Relaxed structures from a DFT study of these cases:
- tricarbonyl(cycloheptatriene)molybdenum adsorbed on a full inhibitor layer of bis(dimethylamino)dimethylsilane (bound by SiMe2(NMe2)2 → SiC4H12N* + C2H6N*; 1.3 per nm²) on bare W(110)
- the reaction Mo(cht)(CO)3 → C10H7MoO3* + H* (by C-H scission; Mo(cht)(CO)3 = tricarbonyl(cycloheptatriene)molybdenum) at a full inhibitor layer of bis(dimethylamino)dimethylsilane (bound by SiMe2(NMe2)2 → SiC4H12N* + C2H6N*; 1.3 per nm²) on bare W(110)
- the reaction Mo(cht)(CO)3 → Mo(cht)(CO)2* + CO* (Mo(cht)(CO)3 = tricarbonyl(cycloheptatriene)molybdenum) at a full inhibitor layer of bis(dimethylamino)dimethylsilane (bound by SiMe2(NMe2)2 → SiC4H12N* + C2H6N*; 1.3 per nm²) on bare W(110)
- the reaction Mo(cht)(CO)3 → Mo(cht)(CO)3* (between the inhibitors; Mo(cht)(CO)3 = tricarbonyl(cycloheptatriene)molybdenum) at a full inhibitor layer of bis(dimethylamino)dimethylsilane (bound by SiMe2(NMe2)2 → SiC4H12N* + C2H6N*; 1.3 per nm²) on bare W(110)
- tricarbonyl(cycloheptatriene)molybdenum adsorbed on a full inhibitor layer of bis(dimethylamino)dimethylsilane (bound by SiMe2(NMe2)2 → SiC4H12N* + C2H6N*; 1.3 per nm²), less one molecule per cell, on bare W(110)
- the reaction Mo(cht)(CO)3 → C10H7MoO3* + H* (by C-H scission; Mo(cht)(CO)3 = tricarbonyl(cycloheptatriene)molybdenum) at a full inhibitor layer of bis(dimethylamino)dimethylsilane (bound by SiMe2(NMe2)2 → SiC4H12N* + C2H6N*; 1.3 per nm²), less one molecule per cell, on bare W(110)

They can include metastable forms and reference structures, such as a clean host or a free molecule. Learned potentials proposed many of the starting structures, and made any amorphous part.

A slab (C22H44MoN4O3Si2W84), relaxed in r2SCAN+rVV10 with the first 42 atoms held:
160
Lattice="12.9382 0 0 -5.9863 11.47 0 0 0 30" pbc="T T F"
W 3.862 0.273 6
W 11.586 0.819 6
W 6.373 1.365 6
W 1.159 1.912 6
W 8.883 2.458 6
W 3.669 3.004 6
W -1.545 3.55 6
W 6.179 4.096 6
W 0.965 4.643 6
W 8.69 5.189 6
W 3.476 5.735 6
W -1.738 6.281 6
W 5.986 6.827 6
W 0.772 7.374 6
W 8.497 7.92 6
W 3.283 8.466 6
W -1.931 9.012 6
W 5.793 9.558 6
W 0.579 10.104 6
W -4.635 10.651 6
W 3.09 11.197 6
W 0 0 8.235
W 7.724 0.546 8.235
W 2.51 1.092 8.235
W 10.235 1.639 8.235
W 5.021 2.185 8.235
W -0.193 2.731 8.235
W 7.531 3.277 8.235
W 2.317 3.823 8.235
W 10.042 4.37 8.235
W 4.828 4.916 8.235
W -0.386 5.462 8.235
W 7.338 6.008 8.235
W 2.124 6.554 8.235
W -3.09 7.101 8.235
W 4.635 7.647 8.235
W -0.579 8.193 8.235
W 7.145 8.739 8.235
W 1.931 9.285 8.235
W -3.283 9.832 8.235
W 4.441 10.378 8.235
W -0.772 10.924 8.235
W 3.87 0.269 10.444
W -1.544 3.551 10.45
W 11.575 0.796 10.473
W 6.381 1.38 10.493
W 1.151 1.933 10.462
W 8.877 2.444 10.477
W 3.668 2.993 10.48
W 6.184 4.101 10.491
W 0.974 4.644 10.478
W 8.69 5.198 10.486
W 3.471 5.716 10.481
W -1.728 6.298 10.475
W 5.989 6.834 10.464
W 0.789 7.382 10.462
W 8.484 7.908 10.479
W 3.3 8.478 10.471
W -1.932 9.003 10.469
W 5.791 9.553 10.475
W 0.574 10.106 10.471
W -4.64 10.65 10.463
W 3.077 11.188 10.492
W 2.505 1.092 12.636
W 10.229 1.644 12.591
W -0.201 2.699 12.596
W 10.099 4.386 12.582
W 4.792 4.917 12.594
W -0.356 5.456 12.587
W 2.11 6.577 12.614
W 4.642 7.641 12.6
W 7.156 8.713 12.629
W -3.311 9.86 12.589
W -0.794 10.934 12.574
W -5.985 11.466 12.607
W 7.715 0.586 12.723
W 5.002 2.202 12.68
W 7.499 3.31 12.707
W 7.417 6.01 12.717
W -3.041 7.099 12.725
W -0.596 8.221 12.718
W 1.914 9.274 12.661
W 2.294 3.833 12.812
W 4.452 10.384 12.795
N 7.605 4.659 14.465
N -1.834 7.743 14.482
H 9.765 4.632 14.707
H 7.534 1.345 14.803
H -2.957 9.551 14.82
H 5.551 4.595 14.937
H -1.057 5.817 14.878
Si 2.534 10.331 14.89
Si 2.928 1.956 14.955
H 5.493 2.319 15.077
H 0.204 2.694 15.058
N 2.122 3.622 15.096
N 4.366 10.598 15.052
H 10.284 1.25 15.157
C 8.819 4.629 15.286
C -2.216 8.897 15.313
C 6.509 4.745 15.441
C -1.283 6.748 15.414
H 4.763 8.545 15.427
C 7.724 0.484 15.49
H 11.863 0.525 15.489
H 0.214 4.43 15.457
C 10.786 0.4 15.637
C 0.745 3.489 15.595
H 3.786 4.833 15.597
H -1.348 9.519 15.571
H 6.142 9.635 15.622
C 4.643 2.08 15.736
H 2.219 5.611 15.778
C 5.068 9.53 15.787
H 6.75 0.217 15.899
H 8.836 3.728 15.915
C 2.762 4.668 15.911
H 8.881 5.514 15.93
H 6.501 5.724 15.927
H -0.366 7.113 15.891
O 7.874 7.853 15.909
H 1.028 0.682 16.076
H 4.849 1.092 16.153
H 6.605 3.97 16.212
H -2.012 6.493 16.196
H 2.528 8.194 16.235
H -2.699 8.557 16.237
C 2.079 0.88 16.286
H 8.333 0.923 16.286
C 2.1 9.19 16.343
H -3.387 11.388 16.285
H 1.012 9.088 16.374
H 4.668 2.808 16.552
H 10.563 0.428 16.715
H 0.74 3.226 16.662
H 4.854 9.596 16.862
H 2.748 4.399 16.975
C 7.618 7.867 17.038
H 2.179 1.324 17.286
H 2.43 9.621 17.297
O 4.523 6.519 17.903
C 5.481 7.017 18.32
H 6.992 10.944 18.271
H -3.766 10.06 18.354
Mo 7.134 7.892 18.929
C 7.974 6.109 19.119
C 7.183 10.246 19.079
O 8.481 5.079 19.242
C -4.407 9.775 19.183
H 5.103 10.203 19.468
C 6.056 9.802 19.793
H -2.886 8.539 19.944
C -3.893 8.899 20.119
C 5.995 8.78 20.796
H 4.998 8.41 21.009
C 7.054 8.122 21.391
C -4.481 8.667 21.49
H 6.807 7.27 22.013
H -3.862 7.94 22.014
H -4.461 9.591 22.084

A slab (C22H44MoN4O3Si2W84), relaxed in r2SCAN+rVV10 with the first 42 atoms held:
160
Lattice="12.9382 0 0 -5.9863 11.47 0 0 0 30" pbc="T T F"
W 3.862 0.273 6
W 11.586 0.819 6
W 6.373 1.365 6
W 1.159 1.912 6
W 8.883 2.458 6
W 3.669 3.004 6
W -1.545 3.55 6
W 6.179 4.096 6
W 0.965 4.643 6
W 8.69 5.189 6
W 3.476 5.735 6
W -1.738 6.281 6
W 5.986 6.827 6
W 0.772 7.374 6
W 8.497 7.92 6
W 3.283 8.466 6
W -1.931 9.012 6
W 5.793 9.558 6
W 0.579 10.104 6
W -4.635 10.651 6
W 3.09 11.197 6
W 0 0 8.235
W 7.724 0.546 8.235
W 2.51 1.092 8.235
W 10.235 1.639 8.235
W 5.021 2.185 8.235
W -0.193 2.731 8.235
W 7.531 3.277 8.235
W 2.317 3.823 8.235
W 10.042 4.37 8.235
W 4.828 4.916 8.235
W -0.386 5.462 8.235
W 7.338 6.008 8.235
W 2.124 6.554 8.235
W -3.09 7.101 8.235
W 4.635 7.647 8.235
W -0.579 8.193 8.235
W 7.145 8.739 8.235
W 1.931 9.285 8.235
W -3.283 9.832 8.235
W 4.441 10.378 8.235
W -0.772 10.924 8.235
W 3.871 0.272 10.448
W -1.543 3.55 10.449
W 11.574 0.797 10.473
W 6.38 1.379 10.496
W 1.151 1.931 10.462
W 8.875 2.444 10.481
W 3.667 2.993 10.48
W 6.183 4.098 10.491
W 0.971 4.644 10.475
W 8.689 5.197 10.486
W 3.47 5.717 10.478
W -1.729 6.297 10.475
W 5.988 6.835 10.461
W 0.787 7.383 10.46
W 8.484 7.909 10.476
W 3.299 8.479 10.468
W -1.932 9.004 10.472
W 5.79 9.555 10.47
W 0.573 10.108 10.473
W -4.64 10.65 10.464
W 3.075 11.19 10.489
W 2.502 1.091 12.635
W 10.236 1.634 12.592
W -0.198 2.698 12.597
W 10.098 4.383 12.585
W 4.79 4.921 12.587
W -0.359 5.457 12.584
W 2.11 6.582 12.61
W 4.645 7.634 12.596
W 7.16 8.709 12.624
W -3.311 9.86 12.594
W -0.794 10.932 12.583
W 6.955 11.462 12.611
W 7.726 0.578 12.738
W 5.004 2.203 12.701
W 7.489 3.307 12.705
W 7.422 6.013 12.71
W -3.044 7.096 12.725
W -0.602 8.228 12.723
W 1.909 9.278 12.656
W 2.292 3.834 12.799
W 4.465 10.372 12.786
N 7.642 4.656 14.453
N -1.835 7.711 14.477
H 9.787 4.282 14.677
H 7.635 1.388 14.791
H -1.072 5.763 14.834
H -2.756 9.626 14.807
Si 3.014 1.999 14.921
Si 2.55 10.341 14.881
H 5.606 2.432 14.956
H 5.612 4.799 14.989
H 0.279 2.682 15.115
N 2.179 3.651 15.081
N 4.396 10.433 15.051
C 8.887 4.646 15.226
H 10.544 1.071 15.259
H 4.556 8.332 15.313
C -1.245 6.706 15.373
C -2.325 8.778 15.363
H 12.032 0.169 15.55
C 7.863 0.546 15.492
H 0.259 4.42 15.485
H 3.83 4.898 15.506
C 6.594 4.866 15.462
H 6.064 9.235 15.536
C 4.763 2.169 15.624
C 0.819 3.495 15.621
H 9.118 5.635 15.631
C 10.946 0.155 15.699
H 2.256 5.65 15.726
C 4.985 9.254 15.716
H -0.294 7.067 15.784
C 2.82 4.718 15.859
H 6.695 5.859 15.917
H 6.926 0.337 16.009
H 5.003 1.193 16.05
H -3.099 8.395 16.038
H -1.502 9.206 15.957
H 1.186 0.729 16.148
H 8.806 3.927 16.052
H 8.567 0.994 16.199
H -1.918 6.46 16.206
H 2.314 8.181 16.172
C 2.243 0.941 16.302
H 6.652 4.11 16.255
H 0.891 9.216 16.301
C 1.984 9.212 16.303
H -3.215 11.455 16.323
H 4.783 2.91 16.427
H 0.85 3.246 16.69
H 10.733 0.153 16.777
H 4.796 9.289 16.797
H 2.847 4.463 16.928
O 11.036 2.996 17.164
H 2.375 1.421 17.281
H 2.331 9.585 17.274
H 0.488 5.879 17.538
C -1.968 3.813 17.978
O 8.686 6.787 17.951
C 9.556 6.205 18.445
H -0.712 7.744 18.361
C 0.255 5.881 18.596
H 1.489 4.166 18.822
C -0.455 6.964 19.072
Mo -1.986 5.198 19.39
C 0.992 4.892 19.465
H 1.779 5.393 20.045
C 9.412 4.303 20.225
H 0.121 3.081 20.42
C 0.035 4.16 20.369
C -1.034 7.111 20.375
H -1.534 8.053 20.567
O 8.483 3.801 20.694
C -0.738 4.769 21.338
C -1.152 6.14 21.385
H -1.181 4.133 22.097
H -1.732 6.431 22.253

A slab (C12H36N4Si2W84), relaxed in r2SCAN+rVV10 with the first 42 atoms held:
138
Lattice="12.9382 0 0 -5.9863 11.47 0 0 0 25" pbc="T T F"
W 3.862 0.273 6
W 11.586 0.819 6
W 6.373 1.365 6
W 1.159 1.912 6
W 8.883 2.458 6
W 3.669 3.004 6
W -1.545 3.55 6
W 6.179 4.096 6
W 0.965 4.643 6
W 8.69 5.189 6
W 3.476 5.735 6
W -1.738 6.281 6
W 5.986 6.827 6
W 0.772 7.374 6
W 8.497 7.92 6
W 3.283 8.466 6
W -1.931 9.012 6
W 5.793 9.558 6
W 0.579 10.104 6
W -4.635 10.651 6
W 3.09 11.197 6
W 0 0 8.235
W 7.724 0.546 8.235
W 2.51 1.092 8.235
W 10.235 1.639 8.235
W 5.021 2.185 8.235
W -0.193 2.731 8.235
W 7.531 3.277 8.235
W 2.317 3.823 8.235
W 10.042 4.37 8.235
W 4.828 4.916 8.235
W -0.386 5.462 8.235
W 7.338 6.008 8.235
W 2.124 6.554 8.235
W -3.09 7.101 8.235
W 4.635 7.647 8.235
W -0.579 8.193 8.235
W 7.145 8.739 8.235
W 1.931 9.285 8.235
W -3.283 9.832 8.235
W 4.441 10.378 8.235
W -0.772 10.924 8.235
W 3.871 0.271 10.447
W -1.543 3.55 10.45
W 11.574 0.797 10.472
W 6.381 1.38 10.497
W 1.152 1.932 10.463
W 8.875 2.444 10.48
W 3.668 2.993 10.48
W 6.184 4.099 10.492
W 0.972 4.644 10.476
W 8.688 5.198 10.486
W 3.47 5.717 10.479
W -1.728 6.298 10.475
W 5.989 6.835 10.463
W 0.787 7.383 10.461
W 8.484 7.909 10.477
W 3.299 8.479 10.468
W -1.932 9.004 10.472
W 5.79 9.556 10.47
W 0.573 10.107 10.474
W -4.64 10.649 10.463
W 3.076 11.19 10.489
W 2.505 1.09 12.633
W 10.233 1.637 12.592
W -0.2 2.698 12.597
W 10.095 4.38 12.579
W 4.788 4.918 12.589
W -0.357 5.457 12.584
W 2.109 6.58 12.611
W 4.646 7.636 12.596
W 7.16 8.711 12.625
W -3.31 9.859 12.593
W -0.794 10.931 12.581
W 6.955 11.462 12.608
W 7.725 0.58 12.735
W 5.004 2.203 12.697
W 7.492 3.31 12.711
W 7.42 6.016 12.714
W -3.043 7.096 12.725
W -0.6 8.225 12.729
W 1.91 9.279 12.654
W 2.292 3.834 12.807
W 4.464 10.376 12.786
N 7.613 4.668 14.468
N -1.835 7.709 14.486
H 9.768 4.498 14.702
H 7.618 1.373 14.802
H -2.744 9.634 14.798
Si 2.996 1.983 14.929
H -1.055 5.773 14.852
Si 2.546 10.332 14.88
H 5.578 2.418 14.984
H 5.565 4.73 14.961
H 0.261 2.639 15.076
N 2.147 3.627 15.092
N 4.393 10.45 15.054
H 10.509 1.088 15.252
C 8.835 4.677 15.273
H 4.578 8.354 15.325
C 6.536 4.844 15.449
C -1.274 6.7 15.398
C -2.329 8.782 15.361
H 12.012 0.21 15.54
C 7.834 0.524 15.497
H 0.217 4.376 15.468
H 6.076 9.275 15.537
C 4.736 2.153 15.65
C 0.778 3.453 15.606
H 3.775 4.889 15.563
C 10.928 0.181 15.697
C 4.997 9.282 15.723
H 2.184 5.612 15.779
H 8.969 5.641 15.78
C 2.763 4.689 15.899
H 6.582 5.846 15.895
H -0.357 7.065 15.874
H 6.889 0.301 15.992
H 8.802 3.876 16.025
H -3.12 8.407 16.022
H -1.516 9.2 15.973
H 1.171 0.671 16.116
H 4.975 1.176 16.073
H 8.52 0.963 16.227
H 6.605 4.097 16.25
H -1.991 6.433 16.186
H 2.342 8.167 16.164
C 2.22 0.905 16.291
H 0.912 9.187 16.315
C 2.004 9.195 16.302
H -3.22 11.429 16.314
H 4.748 2.889 16.458
H 0.794 3.195 16.673
H 10.721 0.175 16.776
H 4.811 9.319 16.805
H 2.774 4.413 16.963
H 2.327 1.379 17.275
H 2.358 9.567 17.271

A slab (C22H44MoN4O3Si2W84), relaxed in r2SCAN+rVV10 with the first 42 atoms held:
160
Lattice="12.9382 0 0 -5.9863 11.47 0 0 0 30" pbc="T T F"
W 3.862 0.273 6
W 11.586 0.819 6
W 6.373 1.365 6
W 1.159 1.912 6
W 8.883 2.458 6
W 3.669 3.004 6
W -1.545 3.55 6
W 6.179 4.096 6
W 0.965 4.643 6
W 8.69 5.189 6
W 3.476 5.735 6
W -1.738 6.281 6
W 5.986 6.827 6
W 0.772 7.374 6
W 8.497 7.92 6
W 3.283 8.466 6
W -1.931 9.012 6
W 5.793 9.558 6
W 0.579 10.104 6
W -4.635 10.651 6
W 3.09 11.197 6
W 0 0 8.235
W 7.724 0.546 8.235
W 2.51 1.092 8.235
W 10.235 1.639 8.235
W 5.021 2.185 8.235
W -0.193 2.731 8.235
W 7.531 3.277 8.235
W 2.317 3.823 8.235
W 10.042 4.37 8.235
W 4.828 4.916 8.235
W -0.386 5.462 8.235
W 7.338 6.008 8.235
W 2.124 6.554 8.235
W -3.09 7.101 8.235
W 4.635 7.647 8.235
W -0.579 8.193 8.235
W 7.145 8.739 8.235
W 1.931 9.285 8.235
W -3.283 9.832 8.235
W 4.441 10.378 8.235
W -0.772 10.924 8.235
W -4.629 10.654 10.435
W 3.11 11.185 10.446
W 3.831 0.281 10.461
W 11.575 0.809 10.474
W 6.382 1.358 10.471
W 1.15 1.926 10.485
W 8.867 2.437 10.486
W 3.658 3.003 10.48
W -1.549 3.549 10.457
W 6.184 4.089 10.496
W 0.957 4.654 10.457
W 8.687 5.192 10.495
W 3.465 5.719 10.471
W -1.728 6.309 10.481
W 5.993 6.825 10.452
W 0.789 7.389 10.482
W 8.503 7.918 10.496
W 3.308 8.471 10.451
W -1.939 9.006 10.498
W 5.813 9.566 10.457
W 0.575 10.102 10.497
W 4.699 7.627 12.547
W 7.748 0.508 12.647
W 10.259 1.608 12.624
W -0.202 2.733 12.61
W 10.075 4.359 12.567
W 4.814 4.936 12.6
W -0.395 5.48 12.589
W 2.076 6.553 12.648
W 7.149 8.699 12.595
W 2.036 9.333 12.634
W 12.886 0 12.657
W 2.456 1.091 12.681
W 4.945 2.238 12.704
W 2.273 3.906 12.726
W 7.387 5.966 12.709
W -3.309 9.805 12.706
W -0.858 11.049 12.66
W 7.448 3.282 12.76
W -0.604 8.227 12.803
W 4.483 10.354 12.763
W -3.099 7.03 12.931
C 6.235 0.642 14.19
O 7.032 1.762 14.337
O 2.16 7.823 14.342
C 0.95 8.4 14.253
C -1.692 9.687 14.252
H 1.824 0.316 14.549
N 7.589 4.651 14.463
H 9.73 4.364 14.712
O -2.917 9.72 14.725
Si 3.431 2.503 14.822
H 9.948 1.866 14.873
H 5.528 4.744 14.943
N -3.113 6.993 14.913
Si 11.749 0.003 14.973
H 0.472 2.566 14.958
N 2.161 3.84 14.991
Mo 0.11 10.12 14.961
N 4.467 10.11 14.994
H 4.374 7.992 15.114
C 2.463 0.935 15.237
H -1.479 5.7 15.247
H 8.068 8.107 15.22
H 6.021 8.674 15.173
C 8.77 4.316 15.261
H 0.143 4.277 15.359
C 6.502 4.691 15.441
H 3.529 5.403 15.425
H 2.784 11.321 15.439
C 0.846 3.449 15.497
C 4.989 8.825 15.49
C 10.744 1.511 15.562
H 1.828 5.827 15.598
H 3.17 0.222 15.652
H 11.39 2.371 15.741
H 8.665 3.301 15.655
C -1.995 6.531 15.733
C 2.561 5.033 15.758
C 8.826 7.582 15.799
H 2.601 9.583 15.825
C 3.29 10.434 15.813
H -1.274 7.339 15.864
H 1.749 1.221 16.005
H 6.515 3.788 16.053
H 8.897 4.999 16.105
H 6.598 5.568 16.094
H 5.271 2.059 16.441
H 8.336 6.811 16.406
H -5.365 10.378 16.405
H 10.21 1.293 16.494
C 4.353 2.639 16.475
H -3.648 8.297 16.485
H 0.879 3.195 16.568
H 4.948 8.786 16.586
C 6.736 11.06 16.557
H -2.338 6.203 16.724
H 4.592 3.656 16.77
H 2.602 4.802 16.83
H -1.538 9.107 16.934
H 3.589 10.616 16.85
H -1.244 11.465 16.928
H 0.173 0.51 16.997
C -0.515 9.46 17.019
C -0.339 10.876 17.043
H 3.703 2.207 17.243
H 0.212 7.455 17.215
H 6.053 10.627 17.296
H 6.751 1.204 17.393
C 0.436 8.477 17.512
C 6.755 0.141 17.621
C 1.526 8.62 18.289
C 1.771 11.202 18.422
H 2.068 7.707 18.529
H 8.447 0.502 18.761
H 3.17 9.735 19.004
C 2.077 9.84 18.953
H 1.776 9.812 20.015

A slab (C12H36N4Si2W84), relaxed in r2SCAN+rVV10 with the first 42 atoms held:
138
Lattice="12.9382 0 0 -5.9863 11.47 0 0 0 25" pbc="T T F"
W 3.862 0.273 6
W 11.586 0.819 6
W 6.373 1.365 6
W 1.159 1.912 6
W 8.883 2.458 6
W 3.669 3.004 6
W -1.545 3.55 6
W 6.179 4.096 6
W 0.965 4.643 6
W 8.69 5.189 6
W 3.476 5.735 6
W -1.738 6.281 6
W 5.986 6.827 6
W 0.772 7.374 6
W 8.497 7.92 6
W 3.283 8.466 6
W -1.931 9.012 6
W 5.793 9.558 6
W 0.579 10.104 6
W -4.635 10.651 6
W 3.09 11.197 6
W 0 0 8.235
W 7.724 0.546 8.235
W 2.51 1.092 8.235
W 10.235 1.639 8.235
W 5.021 2.185 8.235
W -0.193 2.731 8.235
W 7.531 3.277 8.235
W 2.317 3.823 8.235
W 10.042 4.37 8.235
W 4.828 4.916 8.235
W -0.386 5.462 8.235
W 7.338 6.008 8.235
W 2.124 6.554 8.235
W -3.09 7.101 8.235
W 4.635 7.647 8.235
W -0.579 8.193 8.235
W 7.145 8.739 8.235
W 1.931 9.285 8.235
W -3.283 9.832 8.235
W 4.441 10.378 8.235
W -0.772 10.924 8.235
W 3.86 0.253 10.454
W 11.574 0.811 10.475
W 6.372 1.369 10.472
W 1.161 1.934 10.461
W 8.882 2.453 10.476
W 3.674 2.999 10.499
W -1.545 3.558 10.461
W 6.175 4.101 10.491
W 0.976 4.641 10.475
W 8.705 5.205 10.475
W 3.462 5.708 10.483
W -1.738 6.278 10.473
W 5.983 6.817 10.469
W 0.777 7.373 10.468
W 8.501 7.924 10.491
W 3.3 8.474 10.469
W -1.942 9.001 10.477
W 5.792 9.562 10.462
W 0.58 10.109 10.452
W -4.635 10.664 10.466
W 3.084 11.192 10.491
W 0.024 0 12.596
W 10.243 1.669 12.615
W -0.197 2.73 12.583
W 7.542 3.262 12.59
W 10.038 4.418 12.62
W -0.393 5.471 12.612
W 2.128 6.545 12.611
W 4.603 7.673 12.576
W -0.534 8.189 12.596
W 7.101 8.76 12.589
W -0.777 10.912 12.571
W 7.698 0.556 12.69
W 2.51 1.063 12.658
W 5.016 2.179 12.659
W 4.874 4.877 12.727
W 7.31 6.061 12.708
W -3.14 7.104 12.738
W 1.95 9.291 12.669
W -3.25 9.82 12.74
W 2.327 3.837 12.818
W 4.443 10.415 12.796
N 6.173 5.448 14.486
N -3.091 8.474 14.479
H -0.945 8.572 14.75
H 7.389 1.266 14.823
H 7.224 3.594 14.793
H 9.974 1.467 14.932
H 4.938 7.121 14.897
H 7.769 8.457 14.9
Si 2.577 10.37 14.895
Si 2.786 1.935 15.009
N 4.372 10.84 15.043
N 2.17 3.696 15.081
H 5.329 2.218 15.224
H 0.133 3.091 15.155
H 11.661 1.003 15.291
C 6.866 4.48 15.347
C -1.888 8.503 15.324
H 0.416 4.818 15.43
C 5.682 6.488 15.4
C -4.21 8.419 15.428
C 7.623 0.428 15.516
C 10.616 0.746 15.474
H 4.044 4.539 15.472
C 0.809 3.814 15.627
H 2.686 5.664 15.633
H 5.012 8.928 15.654
H 6.257 10.181 15.699
C 3.019 4.636 15.821
H 7.743 4.939 15.818
H 6.488 7.123 15.776
H 6.658 0.071 15.874
C 4.48 1.917 15.851
H -1.828 7.6 15.944
C 5.201 9.968 15.891
H 8.75 7.486 16.008
H -1.884 9.392 15.972
H 0.711 0.93 16.072
H 4.655 0.875 16.131
H 6.201 4.092 16.13
H -4.172 9.269 16.123
H 2.824 8.214 16.169
H 8.156 0.898 16.349
C 1.767 1.021 16.325
H 5.181 6.039 16.267
H 1.202 8.88 16.294
C 2.263 9.14 16.302
H 2.176 0.009 16.388
H 10.394 0.877 16.543
H 0.808 3.627 16.709
H 4.517 2.52 16.764
H 2.975 4.436 16.901
H 4.984 10.143 16.953
H 1.86 1.488 17.313
H 2.506 9.575 17.278

A slab (C22H44MoN4O3Si2W84), relaxed in r2SCAN+rVV10 with the first 42 atoms held:
160
Lattice="12.9382 0 0 -5.9863 11.47 0 0 0 30" pbc="T T F"
W 3.862 0.273 6
W 11.586 0.819 6
W 6.373 1.365 6
W 1.159 1.912 6
W 8.883 2.458 6
W 3.669 3.004 6
W -1.545 3.55 6
W 6.179 4.096 6
W 0.965 4.643 6
W 8.69 5.189 6
W 3.476 5.735 6
W -1.738 6.281 6
W 5.986 6.827 6
W 0.772 7.374 6
W 8.497 7.92 6
W 3.283 8.466 6
W -1.931 9.012 6
W 5.793 9.558 6
W 0.579 10.104 6
W -4.635 10.651 6
W 3.09 11.197 6
W 0 0 8.235
W 7.724 0.546 8.235
W 2.51 1.092 8.235
W 10.235 1.639 8.235
W 5.021 2.185 8.235
W -0.193 2.731 8.235
W 7.531 3.277 8.235
W 2.317 3.823 8.235
W 10.042 4.37 8.235
W 4.828 4.916 8.235
W -0.386 5.462 8.235
W 7.338 6.008 8.235
W 2.124 6.554 8.235
W -3.09 7.101 8.235
W 4.635 7.647 8.235
W -0.579 8.193 8.235
W 7.145 8.739 8.235
W 1.931 9.285 8.235
W -3.283 9.832 8.235
W 4.441 10.378 8.235
W -0.772 10.924 8.235
W -1.936 9.005 10.449
W -4.637 10.658 10.45
W 3.872 0.267 10.455
W 11.574 0.81 10.472
W 6.378 1.369 10.477
W 1.157 1.935 10.463
W 8.888 2.468 10.49
W 3.677 2.995 10.486
W -1.537 3.556 10.484
W 6.187 4.105 10.489
W 0.962 4.642 10.49
W 8.692 5.199 10.458
W 3.458 5.714 10.47
W -1.743 6.255 10.493
W 5.985 6.825 10.46
W 0.769 7.361 10.469
W 8.494 7.911 10.487
W 3.294 8.477 10.47
W 5.788 9.558 10.465
W 0.585 10.117 10.456
W 3.083 11.196 10.484
W 2.549 1.033 12.614
W 10.256 1.619 12.603
W -0.165 2.687 12.606
W 7.551 3.258 12.579
W 4.785 4.905 12.613
W 2.093 6.552 12.616
W 4.596 7.648 12.57
W -0.556 8.2 12.571
W 7.104 8.746 12.58
W 1.924 9.292 12.647
W -0.753 10.913 12.578
W -5.958 11.456 12.59
W 7.741 0.549 12.739
W 5.024 2.169 12.723
W -0.407 5.478 12.708
W -3.128 7.17 12.672
W -3.254 9.83 12.686
W 2.316 3.833 12.773
W 10.088 4.381 12.787
W 7.293 6.009 12.807
W 4.463 10.369 12.791
H 9.028 5.784 13.672
N -3.185 8.605 14.443
H 0.459 2.174 14.735
H 5.055 4.679 14.667
H 7.649 8.396 14.744
H 7.748 1.456 14.795
H 5.751 2.551 14.838
C -2.016 4.601 14.788
N 6.911 5.72 14.775
H -1.449 6.614 14.799
H -1.074 8.673 14.831
Si 3.167 1.885 14.902
Si 2.511 10.376 14.883
N 2.154 3.424 15.008
H 11.207 2.522 15.149
H 4.942 6.434 15.077
N 4.342 10.243 15.089
H 0.132 3.895 15.214
C 5.562 5.547 15.205
H 4.1 8.158 15.196
C -4.367 8.61 15.313
C -2.039 8.846 15.337
C 0.782 3.04 15.352
C -1.401 5.7 15.388
C 7.991 0.631 15.504
H 10.807 0.78 15.476
C 4.925 2.252 15.523
H 9.613 3.093 15.469
H 5.76 8.731 15.492
C 10.665 3.356 15.63
H 8.843 5.543 15.585
C 4.703 8.939 15.667
H -2.017 9.886 15.679
H 6.151 11.117 15.705
H 3.535 4.817 15.779
H 1.855 5.348 15.803
H -4.479 9.575 15.819
C 5.073 11.264 15.846
C 2.522 4.494 15.95
C 7.808 5.359 15.857
H 5.26 1.337 16.01
H 7.105 0.498 16.124
H 8.79 1.043 16.124
H 7.7 4.299 16.13
H 8.632 7.82 16.067
H 1.922 8.22 16.073
H 1.54 0.467 16.228
H -2.086 8.19 16.212
C 1.763 9.285 16.245
H 4.885 3.043 16.277
H 5.498 5.226 16.254
H 0.685 9.465 16.258
C 2.543 0.866 16.38
H 0.706 2.702 16.389
H 3.212 0.024 16.56
C -0.665 5.906 16.616
H -0.188 6.881 16.669
H 4.507 8.922 16.747
H 7.569 5.946 16.752
H 4.845 11.198 16.918
H 2.421 4.143 16.985
C 10.908 3.291 17.125
H 2.162 9.556 17.23
H 2.544 1.478 17.29
H 10.403 2.435 17.567
C -0.309 5.018 17.639
C -0.954 3.767 17.877
Mo -2.534 5.429 18.066
H 0.423 5.351 18.365
C -3.112 7.302 18.369
O -3.438 8.386 18.614
C 8.673 4.706 18.671
H -0.7 3.255 18.798
O 7.698 4.22 19.061
C -2.117 5.473 19.937
O -1.858 5.502 21.065
